Relaxed structures: PdNiSn

In PdNiSn, every Pd atom was replaced by Co, Cu, Au or Bi. Each began in the structure of PdNiSn, and the atoms and the lattice relaxed within its symmetry.

PdNiSn (P-62m), relaxed in PBEsol:
{"group": "P-62m", "cell": {"a": 7.119, "c": 3.126}, "sites": [["Ni", "3f", 0, 0.2898, 0], ["Pd", "3g", 0, 0.6264, 0.5], ["Sn", "1b", 0, 0, 0.5], ["Sn", "2c", "1/3", "2/3", 0]]}

PdNiSn (P-62m), relaxed in r2SCAN+rVV10:
{"group": "P-62m", "cell": {"a": 7.103, "c": 3.159}, "sites": [["Ni", "3f", 0, 0.2878, 0], ["Pd", "3g", 0, 0.6246, 0.5], ["Sn", "1b", 0, 0, 0.5], ["Sn", "2c", "1/3", "2/3", 0]]}

PdNiSn (P-62m), relaxed in HSE06:
{"group": "P-62m", "cell": {"a": 7.016, "c": 3.274}, "sites": [["Ni", "3f", 0, 0.2808, 0], ["Pd", "3g", 0, 0.6185, 0.5], ["Sn", "1b", 0, 0, 0.5], ["Sn", "2c", "1/3", "2/3", 0]]}

CoNiSn (P-62m), relaxed in PBEsol:
{"group": "P-62m", "cell": {"a": 7.013, "c": 2.869}, "sites": [["Co", "3g", 0, 0.6313, 0.5], ["Ni", "3f", 0, 0.297, 0], ["Sn", "1b", 0, 0, 0.5], ["Sn", "2c", "1/3", "2/3", 0]]}

CoNiSn (P-62m), relaxed in r2SCAN+rVV10:
{"group": "P-62m", "cell": {"a": 7.011, "c": 2.871}, "sites": [["Co", "3g", 0, 0.631, 0.5], ["Ni", "3f", 0, 0.2966, 0], ["Sn", "1b", 0, 0, 0.5], ["Sn", "2c", "1/3", "2/3", 0]]}

CoNiSn (P-62m), relaxed in HSE06:
{"group": "P-62m", "cell": {"a": 6.981, "c": 2.906}, "sites": [["Co", "3g", 0, 0.6272, 0.5], ["Ni", "3f", 0, 0.2937, 0], ["Sn", "1b", 0, 0, 0.5], ["Sn", "2c", "1/3", "2/3", 0]]}

CuNiSn (P-62m), relaxed in PBEsol:
{"group": "P-62m", "cell": {"a": 7.158, "c": 2.941}, "sites": [["Cu", "3g", 0, 0.6348, 0.5], ["Ni", "3f", 0, 0.3006, 0], ["Sn", "1b", 0, 0, 0.5], ["Sn", "2c", "1/3", "2/3", 0]]}

CuNiSn (P-62m), relaxed in r2SCAN+rVV10:
{"group": "P-62m", "cell": {"a": 7.163, "c": 2.945}, "sites": [["Cu", "3g", 0, 0.6344, 0.5], ["Ni", "3f", 0, 0.3007, 0], ["Sn", "1b", 0, 0, 0.5], ["Sn", "2c", "1/3", "2/3", 0]]}

CuNiSn (P-62m), relaxed in HSE06:
{"group": "P-62m", "cell": {"a": 7.194, "c": 2.981}, "sites": [["Cu", "3g", 0, 0.6329, 0.5], ["Ni", "3f", 0, 0.2994, 0], ["Sn", "1b", 0, 0, 0.5], ["Sn", "2c", "1/3", "2/3", 0]]}

AuNiSn (P-62m), relaxed in PBEsol:
{"group": "P-62m", "cell": {"a": 7.389, "c": 3.136}, "sites": [["Au", "3g", 0, 0.6328, 0.5], ["Ni", "3f", 0, 0.2991, 0], ["Sn", "1b", 0, 0, 0.5], ["Sn", "2c", "1/3", "2/3", 0]]}

AuNiSn (P-62m), relaxed in r2SCAN+rVV10:
{"group": "P-62m", "cell": {"a": 7.375, "c": 3.169}, "sites": [["Au", "3g", 0, 0.6312, 0.5], ["Ni", "3f", 0, 0.2986, 0], ["Sn", "1b", 0, 0, 0.5], ["Sn", "2c", "1/3", "2/3", 0]]}

AuNiSn (P-62m), relaxed in HSE06:
{"group": "P-62m", "cell": {"a": 7.413, "c": 3.158}, "sites": [["Au", "3g", 0, 0.6314, 0.5], ["Ni", "3f", 0, 0.2984, 0], ["Sn", "1b", 0, 0, 0.5], ["Sn", "2c", "1/3", "2/3", 0]]}

CuNiSn (P-62m), held on the lattice of PdNiSn, relaxed in r2SCAN:
{"group": "P-62m", "cell": {"a": 7.09, "c": 3.219}, "sites": [["Cu", "3g", 0, 0.6263, 0.5], ["Ni", "3f", 0, 0.2921, 0], ["Sn", "1b", 0, 0, 0.5], ["Sn", "2c", "1/3", "2/3", 0]]}

CuNiSn (P-62m), held on the lattice of PdNiSn, relaxed in PBEsol:
{"group": "P-62m", "cell": {"a": 7.119, "c": 3.126}, "sites": [["Cu", "3g", 0, 0.6299, 0.5], ["Ni", "3f", 0, 0.2955, 0], ["Sn", "1b", 0, 0, 0.5], ["Sn", "2c", "1/3", "2/3", 0]]}

CuNiSn (P-62m), held on the lattice of PdNiSn, relaxed in r2SCAN+rVV10:
{"group": "P-62m", "cell": {"a": 7.103, "c": 3.16}, "sites": [["Cu", "3g", 0, 0.6282, 0.5], ["Ni", "3f", 0, 0.2943, 0], ["Sn", "1b", 0, 0, 0.5], ["Sn", "2c", "1/3", "2/3", 0]]}

CuNiSn (P-62m), held on the lattice of PdNiSn, relaxed in HSE06:
{"group": "P-62m", "cell": {"a": 7.014, "c": 3.276}, "sites": [["Cu", "3g", 0, 0.6184, 0.5], ["Ni", "3f", 0, 0.2853, 0], ["Sn", "1b", 0, 0, 0.5], ["Sn", "2c", "1/3", "2/3", 0]]}
